Relaxed structures from a DFT study of MoCp adsorbed on Mo/Si-terminated tetragonal MoSi2(110)

They can include metastable forms and reference structures, such as a clean host or a free molecule. Learned potentials proposed many of the starting structures, and made any amorphous part.

A slab (C5H5Mo29Si56), relaxed in rev-vdW-DF2 with the first 42 atoms held:
95
Lattice="12.0174 0 0 -6.0044 10.4182 0 0 0 25" pbc="T T F"
Si 10.746 0.245 6
Mo 8.155 0.744 6
Si 5.564 1.243 6
Si 3.021 1.733 6
Mo 0.43 2.232 6
Si 9.857 2.732 6
Si 7.314 3.222 6
Mo 4.723 3.721 6
Si 2.132 4.22 6
Si -0.411 4.71 6
Mo -3.002 5.209 6
Si 6.424 5.708 6
Si 3.881 6.198 6
Mo 1.29 6.697 6
Si -1.301 7.197 6
Si -3.844 7.686 6
Mo 5.583 8.186 6
Si 2.992 8.685 6
Si 0.449 9.175 6
Mo -2.142 9.674 6
Si -4.733 10.173 6
Mo 0 0 8.274
Si 9.426 0.499 8.274
Si 6.884 0.989 8.274
Mo 4.293 1.488 8.274
Si 1.702 1.988 8.274
Si -0.841 2.477 8.274
Mo 8.585 2.977 8.274
Si 5.994 3.476 8.274
Si 3.451 3.966 8.274
Mo 0.86 4.465 8.274
Si -1.731 4.964 8.274
Si 7.744 5.454 8.274
Mo 5.153 5.953 8.274
Si 2.562 6.452 8.274
Si 0.019 6.942 8.274
Mo -2.572 7.441 8.274
Si 6.854 7.941 8.274
Si 4.312 8.431 8.274
Mo 1.721 8.93 8.274
Si -0.871 9.429 8.274
Si -3.413 9.919 8.274
Mo 8.158 0.755 10.53
Mo 0.433 2.223 10.533
Mo 4.722 3.722 10.513
Mo 1.291 6.712 10.511
Mo 5.581 8.168 10.502
Mo -2.139 9.694 10.497
Si 10.747 0.218 10.559
Si 5.566 1.248 10.559
Si 3.013 1.743 10.578
Si 9.861 2.737 10.588
Si 7.322 3.223 10.586
Si 2.127 4.227 10.553
Si -0.425 4.713 10.602
Mo 9.012 5.202 10.554
Si 6.428 5.702 10.57
Si 3.87 6.194 10.569
Si -1.298 7.212 10.563
Si -3.847 7.698 10.553
Si 2.991 8.675 10.561
Si 0.447 9.185 10.557
Si -4.722 10.164 10.557
Mo 4.311 1.519 12.712
Mo 0.823 4.465 12.747
Mo 5.14 5.923 12.712
Mo -2.592 7.521 12.7
Mo 1.712 8.934 12.708
Mo 6.041 10.331 12.703
Si 9.39 0.426 12.824
Si 6.899 1.005 12.811
Si -0.859 2.219 12.782
Mo 8.635 2.955 12.818
Si 5.986 3.472 12.797
Si 3.433 3.975 12.813
Si 2.518 6.44 12.848
Si 6.827 7.868 12.811
Si 4.338 8.405 12.811
Si -0.897 9.449 12.798
Si -3.381 9.999 12.812
Si 1.672 2.008 12.922
Si -1.779 5.195 12.93
Si 7.744 5.484 12.861
Si 0.051 6.975 12.856
Mo -0.878 3.731 14.592
H 8.145 2.791 14.961
C 9.117 3.084 15.426
H 10.118 1.088 15.744
H 8.821 5.286 15.83
C 10.093 2.157 15.94
C 9.404 4.383 15.99
C -1.046 2.888 16.793
C -1.473 4.244 16.83
H -0.178 2.48 17.308
H -0.985 5.05 17.375

A slab (C5H5Mo29Si56), relaxed in rev-vdW-DF2 with the first 42 atoms held:
95
Lattice="12.0174 0 0 -6.0044 10.4182 0 0 0 25" pbc="T T F"
Si 10.746 0.245 6
Mo 8.155 0.744 6
Si 5.564 1.243 6
Si 3.021 1.733 6
Mo 0.43 2.232 6
Si 9.857 2.732 6
Si 7.314 3.222 6
Mo 4.723 3.721 6
Si 2.132 4.22 6
Si -0.411 4.71 6
Mo -3.002 5.209 6
Si 6.424 5.708 6
Si 3.881 6.198 6
Mo 1.29 6.697 6
Si -1.301 7.197 6
Si -3.844 7.686 6
Mo 5.583 8.186 6
Si 2.992 8.685 6
Si 0.449 9.175 6
Mo -2.142 9.674 6
Si -4.733 10.173 6
Mo 0 0 8.274
Si 9.426 0.499 8.274
Si 6.884 0.989 8.274
Mo 4.293 1.488 8.274
Si 1.702 1.988 8.274
Si -0.841 2.477 8.274
Mo 8.585 2.977 8.274
Si 5.994 3.476 8.274
Si 3.451 3.966 8.274
Mo 0.86 4.465 8.274
Si -1.731 4.964 8.274
Si 7.744 5.454 8.274
Mo 5.153 5.953 8.274
Si 2.562 6.452 8.274
Si 0.019 6.942 8.274
Mo -2.572 7.441 8.274
Si 6.854 7.941 8.274
Si 4.312 8.431 8.274
Mo 1.721 8.93 8.274
Si -0.871 9.429 8.274
Si -3.413 9.919 8.274
Mo 8.148 0.727 10.506
Si 7.296 3.212 10.529
Mo 4.716 3.715 10.513
Si -0.384 4.693 10.523
Mo 9.002 5.203 10.529
Mo 1.302 6.698 10.51
Mo 5.594 8.177 10.516
Mo -2.139 9.687 10.51
Si 10.746 0.241 10.568
Si 5.568 1.24 10.579
Si 3.012 1.737 10.575
Mo 0.422 2.24 10.554
Si 9.865 2.717 10.612
Si 2.136 4.224 10.585
Si 6.44 5.698 10.585
Si 3.897 6.193 10.565
Si -1.294 7.229 10.56
Si -3.841 7.688 10.584
Si 3.007 8.674 10.554
Si 0.452 9.176 10.564
Si -4.737 10.172 10.566
Si -1.564 5.236 12.588
Mo 4.289 1.493 12.719
Mo 5.176 5.919 12.72
Mo -2.564 7.483 12.746
Mo 1.756 8.924 12.698
Mo 6.013 10.406 12.723
Si 9.421 0.477 12.798
Mo 8.576 2.923 12.757
Si 5.998 3.456 12.793
Si 3.471 3.957 12.818
Mo 0.843 4.522 12.754
Si 2.586 6.436 12.807
Si 6.842 7.905 12.844
Si 4.353 8.405 12.815
Si -0.878 9.451 12.817
Si -3.404 9.944 12.793
Si 6.922 0.956 12.851
Si 1.662 2.008 12.877
Si 0.115 7.019 12.865
Si 7.85 5.421 13.009
Si -0.803 2.423 13.074
Mo -2.147 4.072 14.566
H 10.734 1.525 16.011
H 8.07 2.034 15.99
C 10.265 2.483 16.223
C 8.858 2.752 16.197
C 8.683 4.125 16.561
H 7.734 4.651 16.63
C -1.076 3.669 16.655
H 0 3.78 16.767
C -2.048 4.677 16.867
H -1.851 5.705 17.159

A slab (C5H5Mo29Si56), relaxed in rev-vdW-DF2 with the first 42 atoms held:
95
Lattice="12.0174 0 0 -6.0044 10.4182 0 0 0 25" pbc="T T F"
Si 10.746 0.245 6
Mo 8.155 0.744 6
Si 5.564 1.243 6
Si 3.021 1.733 6
Mo 0.43 2.232 6
Si 9.857 2.732 6
Si 7.314 3.222 6
Mo 4.723 3.721 6
Si 2.132 4.22 6
Si -0.411 4.71 6
Mo -3.002 5.209 6
Si 6.424 5.708 6
Si 3.881 6.198 6
Mo 1.29 6.697 6
Si -1.301 7.197 6
Si -3.844 7.686 6
Mo 5.583 8.186 6
Si 2.992 8.685 6
Si 0.449 9.175 6
Mo -2.142 9.674 6
Si -4.733 10.173 6
Mo 0 0 8.274
Si 9.426 0.499 8.274
Si 6.884 0.989 8.274
Mo 4.293 1.488 8.274
Si 1.702 1.988 8.274
Si -0.841 2.477 8.274
Mo 8.585 2.977 8.274
Si 5.994 3.476 8.274
Si 3.451 3.966 8.274
Mo 0.86 4.465 8.274
Si -1.731 4.964 8.274
Si 7.744 5.454 8.274
Mo 5.153 5.953 8.274
Si 2.562 6.452 8.274
Si 0.019 6.942 8.274
Mo -2.572 7.441 8.274
Si 6.854 7.941 8.274
Si 4.312 8.431 8.274
Mo 1.721 8.93 8.274
Si -0.871 9.429 8.274
Si -3.413 9.919 8.274
Mo 8.148 0.727 10.506
Si 7.296 3.212 10.53
Mo 4.716 3.715 10.513
Si -0.384 4.693 10.524
Mo 9.002 5.203 10.529
Mo 1.302 6.698 10.51
Mo 5.594 8.177 10.516
Mo -2.139 9.687 10.51
Si 10.746 0.241 10.568
Si 5.568 1.24 10.579
Si 3.012 1.737 10.575
Mo 0.422 2.24 10.554
Si 9.865 2.717 10.612
Si 2.136 4.224 10.585
Si 6.44 5.698 10.585
Si 3.897 6.193 10.565
Si -1.294 7.229 10.56
Si -3.841 7.688 10.583
Si 3.007 8.674 10.554
Si 0.452 9.176 10.564
Si -4.737 10.172 10.566
Si -1.564 5.236 12.588
Mo 4.289 1.493 12.719
Mo 5.176 5.919 12.72
Mo -2.564 7.483 12.746
Mo 1.757 8.924 12.698
Mo 6.013 10.406 12.723
Si 9.421 0.477 12.798
Mo 8.576 2.924 12.758
Si 5.998 3.456 12.793
Si 3.471 3.957 12.818
Mo 0.843 4.522 12.754
Si 2.586 6.436 12.807
Si 6.842 7.905 12.844
Si 4.353 8.405 12.815
Si -0.878 9.451 12.817
Si -3.404 9.944 12.793
Si 6.923 0.956 12.851
Si 1.663 2.008 12.877
Si 0.114 7.019 12.864
Si 7.85 5.421 13.009
Si -0.802 2.422 13.074
Mo -2.144 4.07 14.566
H 10.722 1.513 16.004
H 8.063 2.046 15.997
C 10.262 2.475 16.219
C 8.858 2.756 16.2
C -1.065 3.654 16.649
C 8.698 4.131 16.568
H 7.753 4.665 16.641
H 0.012 3.755 16.756
C -2.027 4.67 16.867
H -1.819 5.697 17.159

A slab (C5H5Mo29Si56), relaxed in rev-vdW-DF2 with the first 42 atoms held:
95
Lattice="12.0174 0 0 -6.0044 10.4182 0 0 0 25" pbc="T T F"
Si 10.746 0.245 6
Mo 8.155 0.744 6
Si 5.564 1.243 6
Si 3.021 1.733 6
Mo 0.43 2.232 6
Si 9.857 2.732 6
Si 7.314 3.222 6
Mo 4.723 3.721 6
Si 2.132 4.22 6
Si -0.411 4.71 6
Mo -3.002 5.209 6
Si 6.424 5.708 6
Si 3.881 6.198 6
Mo 1.29 6.697 6
Si -1.301 7.197 6
Si -3.844 7.686 6
Mo 5.583 8.186 6
Si 2.992 8.685 6
Si 0.449 9.175 6
Mo -2.142 9.674 6
Si -4.733 10.173 6
Mo 0 0 8.274
Si 9.426 0.499 8.274
Si 6.884 0.989 8.274
Mo 4.293 1.488 8.274
Si 1.702 1.988 8.274
Si -0.841 2.477 8.274
Mo 8.585 2.977 8.274
Si 5.994 3.476 8.274
Si 3.451 3.966 8.274
Mo 0.86 4.465 8.274
Si -1.731 4.964 8.274
Si 7.744 5.454 8.274
Mo 5.153 5.953 8.274
Si 2.562 6.452 8.274
Si 0.019 6.942 8.274
Mo -2.572 7.441 8.274
Si 6.854 7.941 8.274
Si 4.312 8.431 8.274
Mo 1.721 8.93 8.274
Si -0.871 9.429 8.274
Si -3.413 9.919 8.274
Mo 8.157 0.754 10.53
Mo 0.433 2.223 10.533
Mo 4.722 3.722 10.513
Mo 1.291 6.712 10.511
Mo 5.581 8.168 10.502
Mo -2.139 9.694 10.497
Si 10.747 0.218 10.559
Si 5.566 1.248 10.559
Si 3.013 1.743 10.578
Si 9.861 2.737 10.588
Si 7.321 3.223 10.586
Si 2.127 4.227 10.554
Si -0.425 4.713 10.602
Mo 9.012 5.201 10.554
Si 6.428 5.702 10.57
Si 3.87 6.194 10.57
Si -1.298 7.212 10.563
Si -3.847 7.698 10.553
Si 2.991 8.675 10.561
Si 0.447 9.184 10.557
Si -4.722 10.164 10.557
Mo 4.311 1.519 12.712
Mo 0.822 4.464 12.748
Mo 5.139 5.923 12.712
Mo -2.593 7.521 12.7
Mo 1.711 8.933 12.707
Mo 6.04 10.331 12.703
Si 9.389 0.425 12.824
Si 6.898 1.005 12.811
Si -0.86 2.219 12.78
Mo 8.634 2.954 12.818
Si 5.986 3.472 12.797
Si 3.433 3.975 12.813
Si 2.517 6.439 12.848
Si 6.827 7.868 12.811
Si 4.338 8.405 12.811
Si -0.898 9.448 12.798
Si -3.381 9.999 12.812
Si 1.672 2.008 12.923
Si -1.779 5.195 12.931
Si 7.744 5.484 12.861
Si 0.051 6.975 12.856
Mo -0.88 3.728 14.593
H 8.144 2.785 14.959
C 9.115 3.08 15.425
H 10.118 1.085 15.749
H 8.816 5.282 15.823
C 10.091 2.155 15.943
C 9.399 4.38 15.986
C -1.05 2.889 16.796
C -1.479 4.245 16.829
H -0.183 2.484 17.314
H -0.993 5.053 17.372

A slab (C5H5Mo29Si56), relaxed in rev-vdW-DF2 with the first 42 atoms held:
95
Lattice="12.0174 0 0 -6.0044 10.4182 0 0 0 25" pbc="T T F"
Si 10.746 0.245 6
Mo 8.155 0.744 6
Si 5.564 1.243 6
Si 3.021 1.733 6
Mo 0.43 2.232 6
Si 9.857 2.732 6
Si 7.314 3.222 6
Mo 4.723 3.721 6
Si 2.132 4.22 6
Si -0.411 4.71 6
Mo -3.002 5.209 6
Si 6.424 5.708 6
Si 3.881 6.198 6
Mo 1.29 6.697 6
Si -1.301 7.197 6
Si -3.844 7.686 6
Mo 5.583 8.186 6
Si 2.992 8.685 6
Si 0.449 9.175 6
Mo -2.142 9.674 6
Si -4.733 10.173 6
Mo 0 0 8.274
Si 9.426 0.499 8.274
Si 6.884 0.989 8.274
Mo 4.293 1.488 8.274
Si 1.702 1.988 8.274
Si -0.841 2.477 8.274
Mo 8.585 2.977 8.274
Si 5.994 3.476 8.274
Si 3.451 3.966 8.274
Mo 0.86 4.465 8.274
Si -1.731 4.964 8.274
Si 7.744 5.454 8.274
Mo 5.153 5.953 8.274
Si 2.562 6.452 8.274
Si 0.019 6.942 8.274
Mo -2.572 7.441 8.274
Si 6.854 7.941 8.274
Si 4.312 8.431 8.274
Mo 1.721 8.93 8.274
Si -0.871 9.429 8.274
Si -3.413 9.919 8.274
Mo 8.148 0.727 10.506
Si 7.296 3.212 10.529
Mo 4.716 3.715 10.513
Si -0.384 4.693 10.524
Mo 9.002 5.203 10.529
Mo 1.302 6.699 10.51
Mo 5.594 8.177 10.516
Mo -2.139 9.687 10.51
Si 10.746 0.241 10.568
Si 5.568 1.24 10.579
Si 3.012 1.737 10.575
Mo 0.422 2.24 10.554
Si 9.864 2.717 10.612
Si 2.136 4.224 10.585
Si 6.44 5.698 10.585
Si 3.896 6.193 10.565
Si -1.294 7.229 10.56
Si -3.841 7.688 10.584
Si 3.007 8.674 10.554
Si 0.451 9.176 10.564
Si -4.737 10.172 10.566
Si -1.564 5.236 12.588
Mo 4.289 1.493 12.719
Mo 5.176 5.92 12.72
Mo -2.565 7.483 12.746
Mo 1.756 8.924 12.698
Mo 6.012 10.406 12.723
Si 9.421 0.477 12.798
Mo 8.576 2.924 12.757
Si 5.997 3.456 12.793
Si 3.471 3.957 12.818
Mo 0.843 4.522 12.754
Si 2.585 6.436 12.807
Si 6.842 7.905 12.844
Si 4.353 8.405 12.815
Si -0.879 9.451 12.817
Si -3.404 9.944 12.793
Si 6.922 0.956 12.851
Si 1.662 2.008 12.878
Si 0.114 7.019 12.865
Si 7.849 5.421 13.009
Si -0.803 2.423 13.074
Mo -2.147 4.071 14.566
H 10.826 1.567 16.026
H 8.142 1.965 15.983
C 10.315 2.506 16.229
C 8.897 2.715 16.194
C 8.663 4.08 16.554
H 7.691 4.565 16.613
C -1.079 3.722 16.663
H -0.011 3.879 16.784
C -2.096 4.686 16.867
H -1.946 5.723 17.158
